Relaxed point defects in Hg2LiInTe4 (I-42m)

Each is one defect in a periodic cell, named by the atoms that it adds and removes. Nearby atoms may have rearranged, and its site needn't be the most stable one. Unless it was free, the lattice is the bulk crystal's, which may come from another functional.

Te in place of one Li atom (Hg12In6Li5Te25, charge -2, atomic moments summing to 0.6 μB), relaxed in r2SCAN+rVV10:
48
Lattice="3.2408 -9.7224 -6.3956 3.2408 9.7224 -6.3956 9.7224 -3.2408 6.3956" pbc="T T T"
Te 7.862 -1.327 -11.173
Hg 6.624 -3.182 -9.503
Hg 9.635 -0.081 -9.379
Hg 6.287 3.158 -9.406
Te 4.628 4.996 -8.078
Te 11.395 -1.846 -8.012
Te 8.124 -4.843 -7.76
Te 4.898 -1.648 -7.813
Te 8.161 1.744 -7.744
Li 3.342 -3.325 -6.356
In 13.147 -0.412 -6.361
Li 3.283 3.337 -6.363
In 6.128 6.71 -6.445
In 6.433 -6.522 -6.259
Li 9.801 -3.272 -6.273
In 6.519 0.032 -6.267
Li 9.712 3.312 -6.05
Te 11.408 1.34 -5.111
Te 7.804 5.023 -5.047
Te 14.951 -1.91 -4.821
Te 4.889 1.77 -4.77
Te 8.095 -8.153 -4.691
Te 4.796 -4.887 -4.679
Te 8.177 -1.634 -4.729
Te 11.297 -4.86 -4.622
Hg 13.097 -3.196 -3.17
Hg 6.451 -3.223 -3.106
Hg 9.781 0.147 -3.139
Hg 3.263 0.233 -3.051
Hg 6.583 3.396 -3.096
Te 10.686 4.3 -3.123
Hg 9.651 -6.51 -2.997
Te 11.475 -1.511 -1.553
Te 4.852 -1.528 -1.483
Te 11.349 -8.144 -1.393
Te 8.175 1.74 -1.426
Te 8.018 -4.863 -1.343
Te 1.497 1.41 -1.23
Te 11.82 4.95 -0.558
In 9.785 -3.144 -0.031
Li 6.44 0.162 -0.022
In 9.853 3.244 0.349
Te 11.627 -4.69 1.4
Te 8.269 -1.277 1.417
Te 11.477 1.476 1.811
Hg 9.95 -6.531 2.578
Hg 6.445 -2.895 2.689
Hg 9.858 -0.049 3.518

Te in place of one In atom (Hg12In5Li6Te25, charge +1), loosely relaxed in r2SCAN+rVV10:
48
Lattice="3.2408 -9.7224 -6.3956 3.2408 9.7224 -6.3956 9.7224 -3.2408 6.3956" pbc="T T T"
Hg 6.527 -3.31 -9.667
Te 4.793 -1.68 -8.056
Te 8.186 1.735 -8.061
Te 8.119 -4.818 -7.91
Te 11.326 -1.651 -7.93
Te 4.819 4.851 -7.927
In 6.482 -6.505 -6.397
Li 9.759 -3.253 -6.425
Li 3.263 -3.24 -6.377
Te 6.496 0.013 -6.368
Li 9.731 3.232 -6.354
Te 8.143 -8.146 -4.867
Te 11.287 -4.855 -4.869
Te 4.85 -4.828 -4.866
Te 14.618 -1.66 -4.887
Te 11.322 1.645 -4.851
Te 8.134 4.831 -4.864
Te 4.824 8.132 -4.875
Te 8.229 -1.778 -4.725
Te 4.728 1.742 -4.738
Hg 3.152 -6.404 -3.265
Hg 12.882 -3.18 -3.281
Hg 6.531 -9.786 -3.244
Hg 9.718 -6.505 -3.2
Hg 9.781 0.028 -3.154
Hg 12.946 3.26 -3.193
Hg 6.433 -3.304 -3.108
Hg 3.154 -0.056 -3.147
Hg 6.523 3.302 -3.148
Te 11.396 -8.045 -1.535
Te 8.078 -4.934 -1.517
Te 4.904 -1.561 -1.526
Te 11.39 -1.606 -1.508
Te 1.56 1.602 -1.535
Te 8.069 1.581 -1.541
Te 11.376 4.905 -1.536
In 9.737 -9.701 -0.016
In 9.711 -3.254 0.01
In 3.254 -3.233 -0.007
Li 0.004 -0.004 -0.006
Li 6.503 0.005 0.013
Li 12.945 0.03 -0.028
In 9.727 3.245 -0.012
Te 11.372 -4.915 1.526
Te 8.061 -1.599 1.536
Te 11.349 1.566 1.532
Hg 6.483 -3.248 3.193
Hg 9.682 -0.002 3.194

Li in place of one Te atom (Hg12In6Li7Te23, charge +1), relaxed in r2SCAN+rVV10:
48
Lattice="3.2408 -9.7224 -6.3956 3.2408 9.7224 -6.3956 9.7224 -3.2408 6.3956" pbc="T T T"
Li 6.519 0.009 -12.743
Hg 9.966 -0.491 -9.821
Hg 6.031 3.401 -9.781
Hg 6.226 -3.274 -9.406
Te 8.077 -4.88 -7.906
Te 11.269 -1.762 -7.779
Te 4.747 4.805 -7.808
Te 4.985 -1.521 -7.68
In 7.043 0.671 -7.088
In 6.391 -6.581 -6.512
Li 3.348 -3.265 -6.33
In 12.948 -0.03 -6.329
Li 9.59 -3.34 -6.233
Te 8.009 -1.488 -5.123
Te 4.936 1.546 -5.072
Te 11.298 -4.888 -4.82
Te 14.49 -1.823 -4.798
Te 8.01 4.777 -4.769
Te 4.717 7.995 -4.813
Te 8.036 -8.09 -4.703
Te 4.89 -4.969 -4.693
Te 11.28 1.538 -4.749
Hg 3.313 0.007 -3.439
Hg 6.495 -2.886 -3.303
Hg 9.536 -0.2 -3.223
Hg 6.25 3.08 -3.201
Hg 12.897 3.221 -3.134
Hg 9.666 6.377 -3.131
Li 6.317 -6.672 -2.979
Hg 9.852 -6.463 -3.024
Hg 12.912 -3.51 -2.959
Te 8.028 -4.771 -1.629
Te 1.572 1.456 -1.641
Te 8.006 1.539 -1.555
Te 11.324 -1.611 -1.543
Te 4.817 -1.523 -1.527
Te 11.351 4.864 -1.451
Te 11.42 -8.147 -1.449
In 3.26 -3.251 0.008
In 9.663 3.149 0.003
In 9.72 -3.214 0.058
Li 12.883 -0.098 0.119
Li 6.425 0.041 0.068
Li 6.984 -5.986 0.541
Te 11.307 -4.983 1.534
Te 7.958 -1.652 1.577
Te 11.324 1.547 1.585
Hg 9.667 -0.084 3.182

Li in place of one Te atom (Hg12In6Li7Te23, charge +3), relaxed in r2SCAN+rVV10:
48
Lattice="3.2408 -9.7224 -6.3956 3.2408 9.7224 -6.3956 9.7224 -3.2408 6.3956" pbc="T T T"
Hg 6.474 -3.412 -9.606
Te 8.111 -4.927 -7.951
Te 4.739 -1.767 -8.034
Te 11.177 -1.731 -7.886
Te 4.761 4.731 -7.906
In 6.382 -6.596 -6.561
Li 3.23 -3.324 -6.361
Li 9.578 -3.345 -6.37
In 12.891 -0.03 -6.444
In 6.456 6.41 -6.428
In 5.998 -0.5 -5.971
Te 11.158 1.622 -4.997
Te 8.074 4.647 -4.986
Te 11.279 -4.834 -4.874
Te 14.523 -1.741 -4.916
Te 4.732 8.021 -4.899
Te 8.115 -8.006 -4.78
Te 4.978 -4.839 -4.786
Te 8.146 -1.703 -4.779
Te 4.782 1.61 -4.769
Hg 2.803 -6.12 -3.656
Hg 6.823 -10.16 -3.641
Hg 12.853 -3.228 -3.175
Hg 3.079 -0.076 -3.213
Hg 9.669 0.123 -3.171
Hg 12.845 3.043 -3.187
Hg 9.468 6.344 -3.178
Li 6.557 -6.418 -3.128
Hg 6.549 3.178 -3.145
Hg 9.919 -6.376 -3.013
Hg 6.579 -3.123 -2.912
Te 11.356 -1.52 -1.578
Te 1.435 1.504 -1.588
Te 11.293 4.823 -1.603
Te 11.404 -8.176 -1.52
Te 4.797 -1.547 -1.488
Te 8.081 -4.944 -1.364
Te 7.995 1.512 -1.447
In 9.816 -3.149 0.02
In 9.683 3.195 0.004
Li 12.893 6.395 -0.034
Li 12.931 -0.106 0.052
Li 6.413 -0.035 0.109
Li 7.623 -5.311 1.388
Te 11.279 -5.007 1.535
Te 11.328 1.519 1.508
Te 7.949 -1.739 1.561
Hg 9.633 -0.072 3.067

Li in place of one Te atom (Hg12In6Li7Te23, charge -1), relaxed in r2SCAN+rVV10:
48
Lattice="3.2408 -9.7224 -6.3956 3.2408 9.7224 -6.3956 9.7224 -3.2408 6.3956" pbc="T T T"
Hg 6.406 -3.153 -9.687
Hg 8.409 1.158 -9.431
Te 11 -1.407 -8.235
Te 8.151 -4.825 -8.036
Te 4.965 4.573 -8.044
Te 5.139 -1.461 -7.846
Li 9.272 2.707 -6.741
In 12.829 -0.094 -6.611
In 7.192 0.432 -6.559
In 6.575 -6.51 -6.479
Li 9.866 -3.245 -6.522
In 6.429 6.439 -6.465
Li 3.251 3.164 -6.369
Te 14.454 -1.768 -5.056
Te 4.893 -4.742 -5.041
Te 4.844 1.459 -4.999
Te 8.052 4.637 -4.973
Te 11.326 -4.897 -4.891
Te 8.133 -1.872 -4.925
Te 11.194 1.529 -4.926
Te 7.867 -8.264 -4.754
Te 4.932 8.115 -4.842
Hg 3.271 -6.551 -3.683
Hg 9.653 -6.636 -3.381
Hg 13.071 -3.462 -3.154
Hg 9.599 -0.232 -3.248
Hg 3.222 0.023 -3.249
Hg 13.049 2.958 -3.224
Hg 6.275 3.066 -3.25
Hg 9.373 6.506 -3.161
Hg 6.531 -3.326 -3.148
Te 11.258 4.749 -1.738
Te 11.346 -8.093 -1.597
Te 11.416 -1.669 -1.595
Te 4.871 -1.645 -1.586
Te 7.983 1.446 -1.589
Te 8.024 -5.087 -1.471
Te 1.559 1.55 -1.544
Li 13.021 -6.355 -0.199
In 9.733 -3.283 -0.097
In 9.648 3.105 -0.075
Li 12.94 6.276 -0.078
Li 6.362 -0.035 0.089
Te 11.323 -4.975 1.511
Te 8.017 -1.746 1.53
Te 11.351 1.536 1.508
Li 7.714 -5.237 1.621
Hg 9.681 -0.082 3.165

Li in place of one Te atom (Hg12In6Li7Te23, charge -3), loosely relaxed in r2SCAN+rVV10:
48
Lattice="3.2408 -9.7224 -6.3956 3.2408 9.7224 -6.3956 9.7224 -3.2408 6.3956" pbc="T T T"
Hg 6.362 -3.015 -9.732
Hg 7.021 2.003 -9.283
Te 10.994 -1.568 -8.328
Te 8.024 -4.781 -8.067
Te 5.026 4.569 -8.058
Te 4.973 -1.495 -7.825
In 12.734 -0.169 -6.658
In 7.041 0.535 -6.589
Li 9.204 2.84 -6.626
In 6.414 -6.432 -6.482
Li 3.29 -3.276 -6.461
Li 9.729 -3.231 -6.519
In 6.244 6.501 -6.454
Te 8.028 -8.211 -5.062
Te 14.499 -1.498 -5
Te 4.658 1.512 -4.989
Te 11.117 1.541 -4.966
Te 7.968 4.684 -5.003
Te 11.308 -4.803 -4.929
Te 7.982 -1.861 -4.932
Te 4.628 -5.089 -4.838
Te 4.883 8.28 -4.83
Hg 9.66 -6.595 -3.457
Hg 6.358 -3.496 -3.329
Hg 13.213 -3.329 -3.314
Hg 9.555 -0.272 -3.302
Hg 6.167 3.118 -3.298
Hg 3.154 -0.06 -3.242
Hg 13 2.767 -3.201
Hg 9.45 6.39 -3.194
Hg 6.652 -8.318 -2.274
Te 11.429 -1.619 -1.653
Te 7.969 1.51 -1.684
Te 11.307 4.744 -1.716
Te 11.258 -8.106 -1.632
Te 4.817 -1.72 -1.628
Te 1.49 1.531 -1.568
Te 8.019 -5.066 -1.504
In 9.751 -3.267 -0.198
Li 6.434 -0.108 -0.106
In 9.586 3.165 -0.109
Li 12.922 0.068 -0.023
Li 12.793 6.406 -0.008
Te 11.216 -5.009 1.491
Te 8.008 -1.763 1.465
Te 11.267 1.601 1.507
Li 7.892 -5.263 1.571
Hg 9.626 -0.085 3.147

Li in place of one Te atom (Hg12In6Li7Te23, charge -2, atomic moments summing to 0.6 μB), relaxed in r2SCAN+rVV10:
48
Lattice="3.2408 -9.7224 -6.3956 3.2408 9.7224 -6.3956 9.7224 -3.2408 6.3956" pbc="T T T"
Hg 6.399 -3.085 -9.8
Hg 6.914 2.226 -8.988
Te 11.093 -1.543 -8.225
Te 7.998 -4.802 -8.047
Te 4.996 4.644 -8.025
Te 4.769 -1.703 -7.929
In 6.575 0.314 -6.801
Li 9.275 2.891 -6.661
In 12.883 -0.194 -6.571
In 6.445 -6.507 -6.454
Li 9.676 -3.194 -6.543
In 6.307 6.527 -6.43
Li 3.259 -3.428 -6.335
Te 8.051 -8.274 -5.014
Te 11.223 -4.834 -4.974
Te 7.937 -1.693 -5.044
Te 4.655 1.574 -4.982
Te 11.188 1.557 -5.01
Te 8.017 4.698 -4.985
Te 14.624 -1.6 -4.909
Te 4.677 -5.218 -4.716
Te 4.967 8.272 -4.741
Hg 9.634 -6.607 -3.402
Hg 6.375 -3.405 -3.42
Hg 13.085 -3.372 -3.386
Hg 9.548 -0.168 -3.353
Hg 3.16 -0.079 -3.255
Hg 6.229 3.153 -3.273
Hg 13.005 2.862 -3.21
Hg 9.493 6.431 -3.175
Hg 6.586 -8.348 -2.298
Te 11.411 -1.596 -1.739
Te 7.966 1.515 -1.672
Te 11.327 4.767 -1.691
Te 11.294 -8.115 -1.613
Te 8.029 -4.984 -1.56
Te 4.843 -1.704 -1.649
Te 1.512 1.517 -1.585
In 9.782 -3.238 -0.224
Li 6.449 -0.125 -0.097
Li 12.894 0.061 -0.078
In 9.591 3.181 -0.116
Li 12.902 6.347 0.006
Li 7.892 -5.21 1.548
Te 11.247 -4.989 1.462
Te 8.041 -1.762 1.455
Te 11.256 1.579 1.469
Hg 9.641 -0.08 3.149

Hg in place of one Te atom (Hg13In6Li6Te23, charge -2), loosely relaxed in r2SCAN+rVV10:
48
Lattice="3.2408 -9.7224 -6.3956 3.2408 9.7224 -6.3956 9.7224 -3.2408 6.3956" pbc="T T T"
Li 6.46 -0.057 -12.61
Hg 6.447 -3.123 -9.796
Te 11.149 -1.636 -8.202
Te 8.178 -4.799 -8.135
Te 4.694 -1.815 -7.953
Hg 7.407 1.476 -8.004
Te 5.008 4.736 -8.001
In 6.58 -6.395 -6.527
Li 9.774 -3.271 -6.511
In 12.844 -0.24 -6.508
Li 9.725 3.131 -6.47
Li 3.348 3.221 -6.432
In 6.421 -0.273 -6.281
In 6.282 6.522 -6.301
Te 5.027 -4.469 -5.183
Te 8.09 4.726 -5.005
Te 7.988 -8.166 -4.934
Te 11.4 -4.777 -4.909
Te 11.334 1.591 -4.886
Te 8.2 -1.801 -4.76
Te 14.669 -1.477 -4.837
Te 4.723 1.467 -4.808
Te 5.004 8.324 -4.617
Hg 9.723 -6.508 -3.484
Hg 4.04 -6.358 -3.437
Hg 6.449 3.136 -3.324
Hg 13.169 -3.189 -3.232
Hg 9.779 -0.032 -3.204
Hg 9.604 6.341 -3.186
Hg 12.959 3.054 -3.092
Hg 6.493 -3.246 -3.014
Hg 3.114 -0.024 -3.041
Hg 6.997 -8.341 -2.016
Te 11.203 -8.146 -1.631
Te 8.063 1.548 -1.578
Te 8.151 -4.976 -1.538
Te 11.427 -1.626 -1.535
Te 11.402 4.873 -1.543
Te 4.834 -1.612 -1.438
Te 1.496 1.64 -1.444
Li 12.679 -6.517 -0.08
In 9.741 -3.254 0.001
Li 6.478 0.017 0.029
In 9.725 3.207 -0.049
Te 8.018 -1.673 1.541
Te 11.367 1.522 1.488
Te 11.304 -4.927 1.622
Hg 9.669 -0.026 3.171

Hg in place of one Te atom (Hg13In6Li6Te23, charge -4), loosely relaxed in r2SCAN+rVV10:
48
Lattice="3.2408 -9.7224 -6.3956 3.2408 9.7224 -6.3956 9.7224 -3.2408 6.3956" pbc="T T T"
Hg 6.334 -3.175 -9.686
Hg 6.979 2.549 -9.325
Hg 8.953 0.222 -9.159
Te 11.251 -1.592 -8.156
Te 4.997 4.666 -8.07
Te 8.088 -4.815 -8.023
Te 4.844 -1.632 -7.904
Hg 9.034 2.524 -7.279
In 6.947 0.467 -6.99
Li 9.777 -3.204 -6.499
In 12.885 -0.125 -6.487
In 6.404 6.427 -6.486
In 6.462 -6.396 -6.376
Li 3.345 3.286 -6.399
Li 16.116 -3.276 -6.333
Te 8.044 -1.709 -5.024
Te 4.787 1.45 -4.991
Te 4.718 -4.86 -4.866
Te 11.231 -4.894 -4.912
Te 14.582 -1.594 -4.888
Te 4.801 8.058 -4.948
Te 7.906 -8.227 -4.84
Te 11.315 1.563 -4.818
Te 8.04 4.801 -4.812
Hg 9.598 -6.635 -3.313
Hg 13.077 -3.388 -3.332
Hg 6.427 -3.221 -3.342
Hg 9.619 -0.235 -3.309
Hg 6.224 3.104 -3.316
Hg 3.174 0.113 -3.185
Hg 12.991 3.043 -3.079
Hg 9.663 6.382 -3.095
Te 8.153 -4.819 -1.579
Te 4.866 -1.605 -1.554
Te 11.508 -1.552 -1.642
Te 8.014 1.517 -1.638
Te 11.311 -8.059 -1.543
Te 1.494 1.614 -1.451
Te 11.373 4.803 -1.481
In 9.851 -3.163 -0.1
Li 12.938 -6.429 -0.001
Li 6.411 0.027 0.028
In 9.629 3.146 -0.044
Li 7.229 -5.747 0.767
Te 8.038 -1.684 1.495
Te 11.29 1.494 1.503
Te 11.28 -4.895 1.589
Hg 9.609 -0.066 3.211

Hg in place of one Te atom (Hg13In6Li6Te23, charge -1, atomic moments summing to 0.6 μB), relaxed in r2SCAN+rVV10:
48
Lattice="3.2408 -9.7224 -6.3956 3.2408 9.7224 -6.3956 9.7224 -3.2408 6.3956" pbc="T T T"
Hg 6.521 -3.141 -9.799
Te 11.172 -1.538 -8.183
Te 8.142 -4.814 -8.059
Te 4.71 -1.874 -7.961
Hg 7.432 1.524 -7.984
Te 4.858 4.834 -7.92
In 6.581 -6.484 -6.478
Li 9.771 -3.21 -6.541
In 12.916 -0.191 -6.509
Li 3.298 3.186 -6.394
In 6.288 -0.235 -6.296
In 6.397 6.525 -6.288
Li 3.334 9.571 -6.239
Te 8.121 -8.211 -4.959
Te 4.987 -4.703 -4.98
Te 8.132 4.707 -4.972
Te 11.379 -4.771 -4.95
Te 14.647 -1.654 -4.868
Te 11.341 1.574 -4.925
Te 8.152 -1.752 -4.847
Te 4.715 1.522 -4.768
Te 5.096 8.296 -4.59
Hg 9.776 -6.508 -3.453
Hg 3.346 -6.274 -3.388
Hg 9.738 -0.027 -3.251
Hg 6.458 3.179 -3.262
Hg 13.055 -3.267 -3.172
Hg 12.906 3.174 -3.203
Hg 9.604 6.411 -3.182
Hg 6.542 -3.25 -3.064
Hg 3.115 -0.027 -3.029
Hg 6.924 -8.277 -2.215
Te 11.285 -8.117 -1.597
Te 8.199 -4.953 -1.561
Te 11.415 -1.598 -1.566
Te 8.086 1.554 -1.582
Te 4.876 -1.624 -1.484
Te 11.395 4.905 -1.549
Te 1.494 1.614 -1.444
Li 6.543 -6.562 -0.127
In 9.745 3.212 -0.054
Li 12.81 -6.594 0.013
In 9.78 -3.25 -0.002
Li 6.548 -0.048 -0.013
Te 8.072 -1.676 1.549
Te 11.385 1.549 1.497
Te 11.371 -4.927 1.587
Hg 9.7 -0.003 3.169

Hg in place of one Te atom (Hg13In6Li6Te23, charge -3, atomic moments summing to 0.6 μB), relaxed in r2SCAN+rVV10:
48
Lattice="3.2408 -9.7224 -6.3956 3.2408 9.7224 -6.3956 9.7224 -3.2408 6.3956" pbc="T T T"
Hg 6.311 -3.203 -9.65
Hg 7.051 2.536 -9.524
Hg 8.931 0.373 -9.381
Te 11.108 -1.465 -8.124
Te 5.104 4.585 -8.081
Te 8.1 -4.808 -8.019
Te 4.836 -1.65 -7.875
Hg 8.966 2.504 -7.224
In 6.901 0.391 -6.862
Li 9.772 -3.215 -6.487
In 12.869 -0.082 -6.48
In 6.437 6.406 -6.462
In 6.482 -6.407 -6.4
Li 3.357 3.296 -6.415
Te 8.059 -1.737 -4.99
Te 4.767 1.48 -4.968
Te 4.769 8.023 -4.951
Te 7.955 -8.209 -4.862
Te 4.752 -4.862 -4.866
Te 11.264 -4.879 -4.917
Te 14.547 -1.647 -4.925
Te 11.316 1.565 -4.786
Te 8.049 4.81 -4.768
Hg 9.623 -6.595 -3.322
Hg 13.057 -3.384 -3.271
Hg 6.42 -3.218 -3.293
Hg 9.614 -0.231 -3.277
Hg 6.242 3.091 -3.277
Hg 3.17 0.076 -3.175
Hg 13.068 2.998 -3.085
Hg 9.576 6.5 -3.073
Te 11.307 -8.067 -1.556
Te 8.147 -4.828 -1.574
Te 11.498 -1.552 -1.615
Te 8.019 1.517 -1.622
Te 11.347 4.799 -1.585
Te 4.865 -1.598 -1.536
Te 1.504 1.608 -1.464
In 9.835 -3.174 -0.08
In 9.655 3.163 -0.058
Li 12.921 -6.465 -0.005
Li 6.435 0.017 0.031
Li 12.86 6.406 0.004
Li 7.232 -5.74 0.78
Te 8.029 -1.679 1.515
Te 11.305 1.5 1.487
Te 11.299 -4.91 1.585
Hg 9.629 -0.057 3.198

Hg in place of one In atom (Hg13In5Li6Te24, charge -1), relaxed in r2SCAN+rVV10:
48
Lattice="3.2408 -9.7224 -6.3956 3.2408 9.7224 -6.3956 9.7224 -3.2408 6.3956" pbc="T T T"
Li 6.474 -0.001 -12.758
Hg 6.413 -3.221 -9.572
Te 11.299 -1.639 -7.962
Te 8.132 -4.795 -7.933
Te 4.793 -1.686 -7.921
Te 8.167 1.686 -7.914
Te 4.842 4.822 -7.949
In 6.482 -6.45 -6.399
Li 9.752 -3.237 -6.39
Hg 6.482 -0.011 -6.405
In 12.954 -0.008 -6.4
Li 3.251 3.256 -6.389
Te 8.131 -8.143 -4.891
Te 11.308 -4.838 -4.866
Te 8.167 -1.686 -4.878
Te 4.802 1.669 -4.873
Te 8.115 4.808 -4.851
Te 4.839 -4.804 -4.848
Te 14.602 -1.649 -4.842
Te 11.304 1.633 -4.84
Te 4.827 8.113 -4.847
Hg 6.424 -9.663 -3.195
Hg 3.305 -6.511 -3.193
Hg 9.697 -6.485 -3.222
Hg 12.985 -3.292 -3.174
Hg 6.543 -3.205 -3.211
Hg 9.691 -0.071 -3.21
Hg 3.265 0.066 -3.205
Hg 6.397 3.214 -3.208
Hg 9.7 6.468 -3.208
Te 8.071 1.589 -1.566
Te 11.36 -8.067 -1.544
Te 8.081 -4.898 -1.522
Te 4.895 -1.587 -1.546
Te 11.404 -1.588 -1.531
Te 1.574 1.593 -1.508
Te 11.377 4.896 -1.535
Li 6.501 -6.478 0.015
Li 12.95 -6.493 0.002
In 3.247 -3.242 -0.008
In 9.75 -3.242 -0.004
Li 6.5 -0.003 -0.013
In 9.713 3.231 -0.01
Te 8.074 -1.602 1.539
Te 11.366 1.574 1.523
Te 11.388 -4.886 1.561
Hg 9.723 -6.487 3.191
Hg 9.722 -0.002 3.202

In in place of one Te atom (Hg12In7Li6Te23, charge +1), relaxed in r2SCAN+rVV10:
48
Lattice="3.2408 -9.7224 -6.3956 3.2408 9.7224 -6.3956 9.7224 -3.2408 6.3956" pbc="T T T"
Hg 6.366 -3.213 -9.572
Hg 6.277 2.185 -8.436
Te 4.958 4.822 -8.128
Te 8.071 -4.808 -7.971
Te 4.624 -1.752 -7.916
Te 11.376 -1.722 -7.909
In 6.195 0.155 -6.57
In 6.415 -6.427 -6.421
Li 9.583 -3.193 -6.423
Li 16.101 -3.223 -6.366
Li 3.343 -3.458 -6.146
Te 7.991 -1.428 -5.082
Te 11.255 -4.794 -4.962
Te 11.204 1.584 -4.993
Te 8.254 -8.012 -4.9
Te 8.016 4.773 -4.935
Te 4.596 1.701 -4.85
Te 4.795 8.149 -4.841
Te 14.727 -1.547 -4.743
Te 4.791 -5.216 -4.491
Hg 6.924 -10.054 -3.557
Hg 6.246 -3.019 -3.544
Hg 13.005 -3.278 -3.372
Hg 12.908 3.133 -3.345
Hg 9.704 6.336 -3.267
Hg 9.606 -0.025 -3.207
Hg 6.344 3.178 -3.239
Hg 9.889 -6.391 -3.089
Hg 3.116 0.007 -3.131
In 6.147 -7.138 -2.247
Te 8.133 -4.595 -1.753
Te 11.445 -1.522 -1.684
Te 4.88 -1.536 -1.552
Te 8 1.606 -1.58
Te 11.414 4.825 -1.598
Te 11.443 -8.069 -1.496
Te 1.497 1.603 -1.494
In 3.174 -3.22 -0.085
Li 12.968 0.175 -0.126
In 9.682 3.248 -0.064
In 9.802 -9.745 0.024
In 9.879 -3.134 -0.04
Li 6.534 -0.041 -0.009
Li 7.205 -5.683 0.549
Te 11.383 -4.92 1.506
Te 8.081 -1.649 1.533
Te 11.329 1.615 1.491
Hg 9.717 0.001 3.146

In in place of one Te atom (Hg12In7Li6Te23, charge +3), relaxed in r2SCAN+rVV10:
48
Lattice="3.2408 -9.7224 -6.3956 3.2408 9.7224 -6.3956 9.7224 -3.2408 6.3956" pbc="T T T"
Hg 6.544 -3.34 -9.635
Te 8.174 -4.849 -7.964
Te 4.798 -1.714 -8.048
Te 11.288 -1.713 -7.864
Te 4.788 4.828 -7.888
In 6.439 -6.523 -6.615
Li 3.259 -9.693 -6.377
Li 9.633 -3.281 -6.364
In 6.036 -0.418 -5.996
Te 11.336 -4.78 -4.886
Te 14.588 -1.694 -4.857
Te 8.095 4.856 -4.852
Te 4.808 8.13 -4.878
Te 8.146 -7.963 -4.837
Te 5.001 -4.797 -4.849
Te 8.181 -1.624 -4.814
Te 11.335 1.591 -4.824
Te 4.822 1.699 -4.807
Hg 6.934 -10.146 -3.583
Hg 2.816 -6.032 -3.615
Hg 3.148 -0.002 -3.241
Hg 6.582 3.214 -3.159
Hg 12.911 3.27 -3.172
Hg 9.738 6.423 -3.156
Hg 9.938 -6.372 -3.099
Hg 12.868 -3.177 -3.145
Hg 9.707 0.087 -3.108
Hg 6.582 -3.096 -3.015
In 5.885 -7.07 -2.738
Te 1.489 1.558 -1.612
Te 11.422 -8.129 -1.543
Te 8.091 -4.92 -1.501
Te 11.314 -1.587 -1.501
Te 4.846 -1.512 -1.535
Te 8.051 1.583 -1.454
Te 11.398 4.911 -1.496
In 9.727 -9.732 -0.029
Li 12.976 -6.52 -0.03
In 3.246 -3.227 -0.037
Li 12.948 -0.074 -0.018
Li 6.439 0.008 0.043
In 9.745 3.25 0.011
In 9.734 -3.226 0.102
Li 6.627 -6.357 0.264
Te 11.373 -4.972 1.527
Te 7.99 -1.613 1.549
Te 11.408 1.572 1.492
Hg 9.707 0.009 3.066

In in place of one Te atom (Hg12In7Li6Te23, charge -1), loosely relaxed in r2SCAN+rVV10:
48
Lattice="3.2408 -9.7224 -6.3956 3.2408 9.7224 -6.3956 9.7224 -3.2408 6.3956" pbc="T T T"
Li 6.427 -0.053 -12.654
Hg 6.467 -3.126 -9.661
In 7.912 1.462 -8.067
Te 8.112 -4.784 -7.98
Te 11.355 -1.766 -8.006
Te 4.737 4.866 -7.959
Te 4.786 -1.674 -7.904
In 13.01 -0.163 -6.454
In 6.476 -6.439 -6.431
Li 9.726 -3.247 -6.399
Li 3.263 3.229 -6.365
In 6.301 6.526 -6.371
In 6.467 -0.024 -6.282
Te 8.242 -8.11 -5.048
Te 4.819 -4.686 -5.022
Te 7.993 4.731 -4.962
Te 11.385 -4.776 -4.879
Te 11.277 1.498 -4.944
Te 8.108 -1.755 -4.79
Te 14.749 -1.498 -4.756
Te 4.702 1.561 -4.762
Te 4.95 8.282 -4.695
Hg 9.783 -6.498 -3.334
Hg 13.123 -3.195 -3.254
Hg 12.845 3.167 -3.268
Hg 9.66 6.338 -3.31
Hg 6.392 -3.276 -3.162
Hg 9.711 -0.1 -3.184
Hg 6.375 3.179 -3.179
Hg 3.105 -0.039 -3.088
Hg 3.616 -6.243 -2.982
Hg 6.763 -9.286 -2.911
Te 11.326 -8.114 -1.593
Te 8.116 -4.928 -1.619
Te 8.103 1.588 -1.582
Te 11.386 4.898 -1.572
Te 4.831 -1.63 -1.496
Te 11.432 -1.61 -1.541
Te 1.497 1.588 -1.455
Li 12.828 -6.447 -0.095
Li 6.559 -0.063 -0.094
In 9.743 -3.254 -0.049
In 9.741 3.246 -0.03
Li 6.718 -6.308 0.145
Te 8.06 -1.651 1.513
Te 11.379 1.591 1.535
Te 11.319 -4.928 1.55
Hg 9.722 -0.026 3.162

In in place of one Te atom (Hg12In7Li6Te23, charge -3), relaxed in r2SCAN+rVV10:
48
Lattice="3.2408 -9.7224 -6.3956 3.2408 9.7224 -6.3956 9.7224 -3.2408 6.3956" pbc="T T T"
Hg 6.387 -3.15 -9.658
Hg 6.853 2.712 -9.291
Hg 9.069 0.281 -9.245
Te 8.112 -4.801 -8.015
Te 11.253 -1.608 -8.022
Te 4.884 4.743 -7.984
Te 4.885 -1.593 -7.876
In 8.802 2.315 -7.393
In 6.856 0.324 -6.76
In 6.476 -6.431 -6.428
Li 9.782 -3.257 -6.435
In 12.952 -0.114 -6.446
Li 3.282 3.296 -6.351
In 6.409 6.451 -6.449
Te 8.061 -1.755 -4.96
Te 7.981 -8.228 -4.922
Te 4.706 -4.894 -4.939
Te 11.292 -4.867 -4.857
Te 14.663 -1.622 -4.872
Te 4.766 1.505 -4.95
Te 4.84 8.123 -4.891
Te 11.324 1.543 -4.822
Te 8.061 4.811 -4.822
Hg 9.62 -6.633 -3.351
Hg 6.354 -3.284 -3.355
Hg 13.088 -3.302 -3.265
Hg 9.616 -0.201 -3.277
Hg 6.278 3.122 -3.282
Hg 3.177 0.009 -3.224
Hg 12.955 3.096 -3.11
Hg 9.62 6.459 -3.119
Te 11.318 -8.076 -1.569
Te 8.129 -4.848 -1.622
Te 4.869 -1.623 -1.569
Te 11.479 -1.545 -1.604
Te 8.051 1.555 -1.622
Te 1.53 1.587 -1.528
Te 11.361 4.861 -1.535
Li 12.952 -6.45 -0.06
In 9.807 -3.199 -0.111
Li 6.457 0.012 -0.025
In 9.672 3.205 -0.039
Li 12.926 6.434 0.01
Li 7.147 -5.861 0.635
Te 11.288 -4.936 1.53
Te 8.035 -1.679 1.484
Te 11.307 1.556 1.533
Hg 9.628 -0.061 3.174
